Relaxed structures from a DFT study of Ti substituting for Ni at the (101) twin boundary in MnP-type NiSi

They can include metastable forms and reference structures, such as a clean host or a free molecule. Learned potentials proposed many of the starting structures, and made any amorphous part.

A slab (Ni111Si112Ti), relaxed in r2SCAN with the first 40 atoms held:
224
Lattice="6.6893 7.5588 0 -6.6893 7.5588 0 0 0 38.27" pbc="T T F"
Ni -0.835 4.032 16.086
Ni -0.835 11.591 16.086
Ni 2.51 3.987 16.232
Si -2.513 5.596 16.167
Si 0.843 5.596 16.166
Si 4.176 5.596 16.167
Ni 2.51 11.546 16.232
Si 0.843 13.155 16.166
Ni -5.717 7.916 16.297
Ni -2.641 7.917 16.297
Ni 0.972 7.916 16.297
Ni 4.048 7.916 16.297
Ni -2.233 2.606 17.647
Ni 0.563 2.605 17.648
Ni -2.233 10.165 17.647
Ni 0.563 10.163 17.648
Si -0.835 8.24 17.679
Si 5.854 8.24 17.679
Si -4.179 8.942 17.774
Si 2.51 8.942 17.774
Si -4.178 5.164 18.203
Si 2.511 5.164 18.203
Si -0.835 4.461 18.295
Ni -2.232 6.383 18.331
Ni 0.562 6.382 18.329
Ni 4.457 6.383 18.331
Si -0.835 12.02 18.295
Ni 0.562 13.941 18.329
Ni -2.638 4.144 19.686
Ni 0.971 4.143 19.681
Ni -2.638 11.704 19.686
Ni 0.971 11.702 19.681
Si 0.845 1.825 19.814
Ni -4.18 7.777 19.752
Ni 2.509 7.777 19.752
Si -2.514 9.383 19.81
Si 0.845 9.383 19.814
Si 4.175 9.383 19.81
Ni -0.833 7.823 19.89
Ni 5.856 7.823 19.89
Ni -0.9 3.595 6.473
Si 2.772 5.41 6.496
Si -4.406 5.864 6.503
Si -0.605 5.864 6.503
Ni 1.335 7.143 6.474
Ni -2.505 7.163 6.47
Ni 2.577 11.153 6.475
Si -1.091 12.97 6.499
Ni 0.345 14.702 6.475
Ni 2.628 3.17 6.575
Ni 4.183 7.213 6.602
Si -4.589 8.535 6.576
Si -0.42 8.534 6.572
Ni -0.951 10.729 6.574
Si -0.947 1.36 6.993
Si 2.623 8.918 6.996
Si 0.812 3.131 7.825
Si 0.863 10.69 7.825
Si -2.505 3.181 7.909
Si -2.506 11.231 7.989
Ti -2.499 8.731 8.264
Si -2.506 6.199 8.544
Si 0.887 6.326 8.52
Si 0.786 13.884 8.52
Si 4.183 6.216 8.621
Ni 0.851 0.997 8.734
Ni -0.757 4.76 8.716
Ni 0.814 8.556 8.735
Ni 2.433 12.32 8.715
Ni 2.375 4.682 8.827
Ni 4.186 8.539 8.795
Ni -0.7 12.24 8.828
Ni -4.185 6.935 10.103
Ni -0.83 6.932 10.111
Ni -2.507 3.22 10.173
Ni 0.783 3.201 10.178
Ni 2.512 6.909 10.166
Ni 5.85 6.907 10.172
Ni -2.508 10.72 10.213
Ni 0.889 10.76 10.179
Si -0.843 1.603 10.304
Si -4.224 9.193 10.32
Si -0.793 9.186 10.336
Si 2.516 9.166 10.29
Si -4.174 4.744 10.964
Si -0.839 4.737 10.97
Si 2.485 4.7 11.038
Si -0.806 12.253 11.041
Si -5.846 6.632 11.709
Si 0.828 6.631 11.71
Si 4.184 6.618 11.722
Si -2.505 6.665 11.676
Si 0.821 2.174 12.272
Si -2.505 9.708 12.305
Si 0.853 9.732 12.272
Si 4.184 9.74 12.287
Ni 2.52 8.148 12.445
Ni -4.192 8.155 12.443
Ni -2.514 4.447 12.529
Ni 5.847 8.148 12.487
Ni -0.821 8.154 12.486
Ni 0.812 4.429 12.566
Ni -2.509 11.968 12.552
Ni 0.878 11.989 12.566
Ni -0.839 2.788 13.848
Ni -0.824 10.346 13.85
Ni 2.499 2.824 13.854
Ni 2.512 10.382 13.854
Ni -5.852 6.645 13.98
Ni 0.826 6.645 13.981
Ni 4.187 6.639 13.982
Ni -2.505 6.652 13.96
Si -0.849 5.082 14.117
Si -0.828 12.634 14.11
Si -4.168 5.078 14.179
Si 2.504 5.073 14.171
Si -4.181 8.185 14.673
Si 2.511 8.179 14.673
Si -0.833 8.146 14.798
Si 5.853 8.144 14.798
Si 0.832 2.523 15.406
Si -2.505 10.083 15.4
Si 0.837 10.082 15.408
Si 4.184 10.077 15.404
Si -2.505 6.311 20.572
Si 0.833 6.307 20.57
Si 4.184 6.311 20.572
Si 0.833 13.866 20.569
Si -0.834 4.371 21.178
Si -0.834 11.93 21.178
Si 2.508 4.407 21.302
Si 2.508 11.966 21.302
Si -4.18 8.862 21.81
Si 2.51 8.861 21.81
Si -0.835 1.305 21.868
Si -0.836 8.864 21.868
Ni -2.504 2.868 22.01
Ni 0.832 2.869 22.004
Ni -2.504 10.427 22.01
Ni 0.832 10.428 22.004
Ni -4.183 6.611 22.123
Ni -0.834 6.576 22.128
Ni 2.506 6.611 22.123
Ni -0.834 14.135 22.128
Ni -5.846 8.216 23.443
Ni -2.513 8.214 23.439
Ni 0.843 8.216 23.443
Ni 4.177 8.214 23.438
Ni -0.828 4.374 23.489
Ni 2.505 4.375 23.531
Ni -0.828 11.933 23.489
Ni 2.505 11.934 23.531
Si -2.505 5.948 23.668
Si 4.184 5.948 23.668
Si 0.837 5.963 23.691
Si 0.837 13.522 23.691
Si -2.506 2.858 24.276
Si 0.834 2.858 24.274
Si -2.506 10.417 24.276
Si 0.834 10.417 24.274
Si -0.828 0.936 25.006
Si -4.186 8.5 25.011
Si -0.828 8.494 25.006
Si 2.504 8.5 25.011
Si -4.188 5.41 25.645
Si -0.829 5.402 25.632
Si 2.501 5.41 25.645
Si -0.829 12.961 25.632
Ni -0.837 3.147 25.838
Ni 2.509 3.151 25.844
Ni -5.855 6.985 25.839
Ni -2.508 6.991 25.758
Ni 0.834 6.985 25.838
Ni 4.182 6.991 25.757
Ni -0.837 10.706 25.838
Ni 2.509 10.71 25.844
Ni -2.505 4.736 27.177
Ni 4.184 4.736 27.176
Ni 0.837 4.79 27.213
Ni 0.837 12.349 27.213
Ni -4.193 8.469 27.278
Ni -0.821 8.469 27.277
Ni 2.496 8.469 27.277
Ni 5.869 8.469 27.276
Si 0.837 2.503 27.406
Si -2.508 10.053 27.445
Si 0.837 10.062 27.406
Si 4.182 10.053 27.444
Si -2.507 6.919 27.981
Si 4.183 6.919 27.98
Si -5.853 6.976 28.199
Si 0.837 6.976 28.199
Si -4.161 5.034 28.789
Si -0.853 5.034 28.79
Si 2.528 5.034 28.788
Si -0.852 12.592 28.789
Si -0.847 1.978 29.345
Si -0.846 9.537 29.346
Si 2.518 9.535 29.349
Ni 0.837 3.501 29.447
Si -4.172 9.535 29.351
Ni 0.838 11.06 29.447
Ni -2.509 3.539 29.616
Ni -2.509 11.098 29.616
Ni -3.93 7.226 29.692
Ni -1.085 7.227 29.693
Ni 2.76 7.226 29.692
Ni 5.604 7.227 29.693
Ni -0.413 5.063 30.995
Ni 2.09 5.064 30.993
Si -2.507 5.741 30.984
Si 4.183 5.742 30.985
Si -5.853 7.009 31.048
Si 0.838 7.01 31.048
Ni -0.414 12.622 30.994
Ni 2.089 12.623 30.994
Si -2.505 8.928 31.168
Si 4.184 8.926 31.168
Ni -0.34 1.393 31.42
Ni -4.669 8.945 31.43
Ni 2.02 8.947 31.428
Ni -0.34 8.95 31.422
Si 0.845 3.29 31.792
Si 0.841 10.849 31.792
